Relaxed point defects in CdAs2Zr3Pd3 (Imm2)

Each is one defect in a periodic cell, named by the atoms that it adds and removes. Nearby atoms may have rearranged, and its site needn't be the most stable one. Unless it was free, the lattice is the bulk crystal's, which may come from another functional.

One Pd vacancy (As16Cd8Pd23Zr24), relaxed in r2SCAN+rVV10:
71
Lattice="8.7741 0 -6.1462 0 0 -12.2925 17.5483 13.1316 -12.2925" pbc="T T T"
Pd 19.74 8.832 -26.05
As 17.548 8.794 -24.541
Zr 19.738 11.028 -24.528
Pd 17.548 10.94 -22.951
Pd 21.95 10.887 -22.985
Cd 15.386 6.535 -21.551
Zr 13.156 4.441 -21.483
Zr 13.164 8.682 -21.48
Zr 17.548 8.695 -21.508
As 15.356 10.939 -21.491
As 19.74 10.939 -21.491
Pd 10.98 4.286 -19.897
Pd 15.364 8.81 -19.926
Pd 19.733 8.81 -19.926
Zr 15.366 6.542 -18.513
Zr 10.98 6.558 -18.506
As 8.774 4.272 -18.396
As 13.178 4.359 -18.427
As 13.17 8.779 -18.415
As 17.548 8.771 -18.418
Zr 15.351 11.026 -18.434
Zr 19.746 11.026 -18.434
Zr 10.802 2.129 -18.256
Pd 8.774 6.538 -17.047
Pd 13.171 6.566 -17.02
Pd 17.548 10.891 -16.857
Pd 21.921 10.887 -16.839
Zr 8.774 4.187 -15.556
Zr 8.774 0.253 -15.549
As 6.619 2.206 -15.388
As 10.93 2.206 -15.388
Cd 10.937 6.535 -15.404
Cd 15.359 6.561 -15.378
Zr 13.167 4.441 -15.337
Zr 13.158 8.682 -15.334
Zr 17.548 8.7 -15.332
As 15.362 10.942 -15.334
As 19.735 10.942 -15.334
Pd 6.582 0.013 -13.97
Pd 6.622 4.296 -13.806
Pd 10.927 4.296 -13.806
Pd 15.356 8.832 -13.757
Cd 8.774 0.016 -12.353
Zr 10.956 6.542 -12.367
Zr 15.342 6.558 -12.36
Cd 4.374 0.031 -12.32
Zr 6.584 2.145 -12.266
Zr 10.964 2.145 -12.266
As 8.774 4.355 -12.291
As 13.144 4.359 -12.28
As 13.152 8.779 -12.269
Zr 15.358 11.028 -12.236
Pd 8.774 6.556 -10.864
Pd 13.152 6.566 -10.873
Pd 4.386 2.268 -10.707
Pd 8.774 2.262 -10.703
Zr 4.406 0.01 -9.277
Zr 8.774 0.014 -9.29
As 6.585 2.207 -9.192
As 10.963 2.207 -9.192
Zr 8.774 4.429 -9.162
Cd 10.963 6.561 -9.232
Pd 2.192 0.013 -7.823
Pd 6.596 0.027 -7.779
Pd 6.569 4.286 -7.604
Cd 4.4 0.031 -6.173
Cd 8.774 0.034 -6.145
Zr 6.746 2.129 -5.964
Pd 4.388 2.268 -4.561
Zr 4.368 0.01 -3.13
Pd 2.178 0.027 -1.633
